Relaxed point defects in Bi3SbTe6 (P21/m)

Each is one defect in a periodic cell, named by the atoms that it adds and removes. Nearby atoms may have rearranged, and its site needn't be the most stable one. Unless it was free, the lattice is the bulk crystal's, which may come from another functional.

Na in place of one Bi atom (Bi17NaSb6Te36, charge -2), relaxed in r2SCAN+rVV10:
60
Lattice="13.0187 0 -0.0185 0 13.0211 0 -4.3224 0 12.6018" pbc="T T T"
Sb 10.469 1.163 0.338
Sb 10.432 5.452 0.321
Sb 10.461 9.861 0.297
Te 4.705 5.435 0.888
Te 4.719 9.762 0.89
Te 4.693 1.091 0.968
Te 12.148 3.278 1.488
Te 12.146 7.634 1.514
Te 12.143 11.981 1.487
Bi 6.814 3.203 1.683
Bi 6.839 11.976 1.684
Bi 6.94 7.593 1.771
Te 8.853 1.09 2.665
Te 8.875 5.399 2.696
Te 8.893 9.788 2.667
Te 1.947 1.111 3.313
Te 2.019 5.467 3.319
Te 2.02 9.786 3.33
Bi -0.85 1.136 4.236
Bi -0.799 5.503 4.18
Bi -0.801 9.801 4.181
Te 5.68 3.264 4.844
Te 5.675 11.921 4.846
Te 5.674 7.585 4.854
Bi 2.655 3.242 5.51
Bi 2.646 7.615 5.516
Bi 2.649 11.986 5.521
Te -0.42 3.309 6.234
Te -0.412 7.633 6.251
Te -0.423 11.964 6.25
Te 9.138 1.05 6.354
Te 9.125 5.399 6.367
Te 9.129 9.716 6.361
Bi 6.031 1.074 7.064
Bi 6.056 5.403 7.089
Bi 6.063 9.768 7.078
Te 3.044 1.111 7.72
Te 3.028 5.429 7.751
Te 3.031 9.797 7.751
Bi 9.549 3.202 8.382
Bi 9.485 7.543 8.431
Bi 9.549 11.893 8.376
Te 6.715 3.226 9.272
Te 6.665 7.582 9.288
Te 6.711 11.929 9.263
Te -0.147 3.241 9.875
Te -0.151 11.947 9.902
Te -0.243 7.592 9.96
Na 1.925 1.099 10.761
Bi 1.758 5.392 10.789
Bi 1.765 9.802 10.791
Te -3.432 1.046 11.099
Te -3.524 5.377 11.136
Te -3.506 9.737 11.136
Te 4.032 3.289 11.695
Te 4.003 7.594 11.713
Te 4.013 11.921 11.688
Sb -1.706 3.159 12.208
Sb -1.731 11.866 12.217
Sb -1.921 7.509 12.285

Na in place of one Bi atom (Bi17NaSb6Te36), relaxed in r2SCAN+rVV10:
60
Lattice="13.0187 0 -0.0185 0 13.0211 0 -4.3224 0 12.6018" pbc="T T T"
Sb 10.586 9.826 0.218
Sb 10.543 1.204 0.299
Sb 10.615 5.493 0.297
Te 4.727 9.719 0.822
Te 4.694 5.386 0.909
Te 4.651 1.027 1.008
Te 12.212 7.646 1.448
Te 12.197 11.927 1.365
Te 12.167 3.311 1.503
Bi 6.943 7.555 1.697
Bi 6.854 11.834 1.735
Bi 6.879 3.194 1.8
Te 8.898 1.005 2.623
Te 8.923 5.398 2.597
Te 8.956 9.714 2.581
Te 2.15 9.794 3.303
Te 1.938 5.359 3.378
Te 1.47 0.867 3.703
Bi -0.678 10.06 4.073
Na 11.34 1.962 4.247
Bi -0.836 5.669 4.41
Te 5.547 3.164 4.838
Te 5.73 7.545 4.781
Te 5.863 11.892 4.899
Bi 2.7 7.555 5.476
Bi 2.937 11.821 5.604
Te -0.177 12.627 5.611
Bi 2.442 3.242 5.716
Te 9.14 5.358 6.26
Te -0.319 7.934 6.252
Te 9.276 9.803 6.343
Te 9.128 0.99 6.446
Te -0.471 3.655 6.509
Bi 6.084 5.358 6.996
Bi 6.07 1.111 7.126
Bi 6.2 9.657 7.063
Te 3.104 5.44 7.778
Te 3.197 9.643 7.763
Te 3.039 1.032 7.852
Bi 9.613 7.513 8.271
Bi 9.551 3.21 8.363
Bi 9.422 11.848 8.53
Te 6.806 7.5 9.226
Te 6.704 3.254 9.275
Te 6.587 11.841 9.281
Te -0.243 11.892 9.769
Te -0.223 7.514 9.908
Te -0.254 3.166 9.965
Bi 1.782 5.369 10.821
Bi 1.806 9.723 10.755
Bi 1.74 1.029 10.881
Te -3.52 1.037 11.119
Te -3.487 5.339 11.089
Te -3.49 9.65 11.069
Te 3.941 7.54 11.578
Te 3.941 3.178 11.693
Te 3.928 11.885 11.679
Sb -1.828 11.798 12.157
Sb -1.851 3.149 12.307
Sb -1.832 7.424 12.255

Na in place of one Bi atom (Bi17NaSb6Te36, charge -1, atomic moments summing to 0.6 μB), relaxed in r2SCAN+rVV10:
60
Lattice="13.0187 0 -0.0185 0 13.0211 0 -4.3224 0 12.6018" pbc="T T T"
Sb 10.656 1.181 0.274
Sb 10.638 5.492 0.264
Sb 10.649 9.881 0.274
Te 4.731 5.418 0.927
Te 4.731 9.797 0.931
Te 4.611 1.094 0.989
Te 12.23 3.317 1.483
Te 12.187 7.644 1.477
Te 12.24 11.984 1.491
Bi 6.892 7.602 1.719
Bi 6.945 3.279 1.77
Bi 6.925 11.932 1.772
Te 8.998 1.101 2.601
Te 8.946 5.443 2.582
Te 8.94 9.783 2.578
Te 2.095 1.11 3.282
Te 1.948 5.444 3.368
Te 1.956 9.79 3.374
Na -1.119 1.078 4.162
Bi -0.857 5.384 4.389
Bi -0.852 9.796 4.371
Te 5.65 7.565 4.83
Te 5.621 11.921 4.839
Te 5.663 3.221 4.851
Bi 2.573 3.207 5.482
Bi 2.538 11.998 5.503
Bi 2.644 7.595 5.57
Te 9.087 9.71 6.245
Te 9.027 1.031 6.286
Te -0.419 3.225 6.271
Te 9.099 5.373 6.262
Te -0.407 7.593 6.338
Te -0.463 11.936 6.283
Bi 5.994 1.055 7.093
Bi 6.022 5.388 7.064
Bi 6.015 9.753 7.055
Te 2.944 1.106 7.782
Te 3.05 5.416 7.776
Te 3.039 9.797 7.769
Bi 9.544 3.185 8.268
Bi 9.517 7.533 8.283
Bi 9.552 11.861 8.25
Te 6.719 7.562 9.24
Te 6.731 3.225 9.26
Te 6.736 11.884 9.257
Te -0.246 3.234 9.936
Te -0.234 11.952 9.935
Te -0.237 7.595 9.961
Bi 1.794 5.422 10.814
Bi 1.804 9.776 10.819
Bi 1.751 1.084 10.873
Te -3.501 1.039 11.066
Te -3.504 5.392 11.053
Te -3.492 9.708 11.058
Te 3.945 7.594 11.638
Te 3.972 3.248 11.66
Te 3.963 11.946 11.659
Sb -1.882 3.157 12.274
Sb -1.906 7.505 12.268
Sb -1.878 11.856 12.268

Na in place of one Bi atom (Bi17NaSb6Te36), relaxed in HSE06:
60
Lattice="13.0187 0 -0.0185 0 13.0211 0 -4.3224 0 12.6018" pbc="T T T"
Sb 1.696 3.209 0.014
Sb 10.506 1.067 0.323
Sb 10.378 5.524 0.306
Te 4.623 1.379 0.449
Sb 10.621 9.849 0.363
Te 4.699 9.788 0.831
Te 4.776 5.481 1.022
Te 12.023 3.297 1.504
Bi 7.009 11.948 1.544
Te 12.196 11.972 1.512
Te 12.062 7.633 1.614
Bi 6.924 3.286 1.735
Bi 6.851 7.609 1.747
Te 8.906 1.069 2.629
Te 8.875 9.887 2.582
Te 8.874 5.436 2.682
Te 1.941 1.175 3.315
Te 1.941 5.503 3.338
Te 2.016 9.76 3.306
Bi -0.738 9.816 4.246
Bi -0.76 1.168 4.397
Bi -0.777 5.501 4.411
Te 5.723 3.288 4.82
Te 5.677 7.573 4.842
Te 5.734 11.935 4.778
Bi 2.738 11.971 5.411
Bi 2.726 3.323 5.475
Bi 2.696 7.625 5.53
Te 9.221 1.088 6.331
Te -0.352 7.686 6.324
Te 9.148 9.708 6.254
Te -0.313 11.975 6.277
Te -0.28 3.312 6.414
Te 9.183 5.357 6.383
Bi 6.091 1.072 6.958
Bi 6.048 9.782 6.999
Bi 6.067 5.423 7.062
Te 3.143 1.119 7.544
Te 3.098 5.449 7.729
Te 3.075 9.847 7.661
Bi 9.555 11.851 8.236
Bi 9.47 7.596 8.307
Bi 9.512 3.185 8.4
Te 6.768 11.918 9.15
Te 6.716 3.219 9.215
Te 6.678 7.617 9.187
Te -0.238 11.896 9.874
Te -0.282 7.458 10.015
Na 2.247 0.919 10.451
Te -0.192 2.851 10.764
Bi 1.635 9.743 10.761
Bi 1.791 5.321 10.998
Te -3.67 1.018 11.124
Te -3.682 5.45 11.131
Te -3.52 9.709 11.129
Te 4.109 11.824 11.608
Te 4.072 3.306 11.744
Te 3.905 7.554 11.701
Sb -1.828 11.886 12.159
Sb -1.964 7.533 12.272

Na in place of one Bi atom (Bi17NaSb6Te36, charge -2), relaxed in HSE06:
60
Lattice="13.0187 0 -0.0185 0 13.0211 0 -4.3224 0 12.6018" pbc="T T T"
Sb 10.461 1.168 0.397
Sb 10.428 5.466 0.384
Sb 10.458 9.854 0.357
Te 4.732 5.434 0.86
Te 4.74 9.771 0.86
Te 4.706 1.099 0.96
Te 12.115 3.28 1.477
Te 12.125 7.634 1.499
Te 12.109 11.982 1.475
Bi 6.808 3.191 1.668
Bi 6.834 11.987 1.67
Bi 6.95 7.593 1.763
Te 8.841 1.095 2.67
Te 8.863 5.409 2.7
Te 8.88 9.796 2.668
Te 1.959 1.118 3.331
Te 2.026 5.474 3.337
Te 2.026 9.79 3.344
Bi -0.804 1.141 4.24
Bi -0.764 5.509 4.181
Bi -0.766 9.805 4.184
Te 5.672 3.263 4.883
Te 5.67 7.581 4.896
Te 5.667 11.917 4.885
Bi 2.662 3.254 5.508
Bi 2.657 7.62 5.518
Bi 2.657 11.984 5.517
Te -0.421 3.317 6.211
Te -0.415 7.639 6.216
Te -0.424 11.968 6.222
Te 9.142 1.048 6.384
Te 9.121 5.398 6.396
Te 9.121 9.712 6.393
Bi 6.027 1.075 7.064
Bi 6.04 5.399 7.092
Bi 6.045 9.766 7.082
Te 3.054 1.113 7.674
Te 3.03 5.431 7.715
Te 3.033 9.805 7.715
Bi 9.504 3.206 8.383
Bi 9.449 7.539 8.433
Bi 9.504 11.887 8.375
Te 6.704 11.925 9.249
Te 6.706 3.225 9.262
Te 6.66 7.579 9.272
Te -0.147 3.261 9.848
Te -0.164 11.903 9.875
Te -0.218 7.586 9.954
Na 1.909 1.074 10.74
Bi 1.757 5.379 10.807
Bi 1.765 9.808 10.811
Te -3.388 1.044 11.108
Te -3.489 5.377 11.147
Te -3.477 9.737 11.15
Te 4.015 3.292 11.733
Te 3.993 7.588 11.75
Te 4.002 11.899 11.724
Sb -1.686 3.154 12.153
Sb -1.896 7.512 12.215
Sb -1.723 11.863 12.163
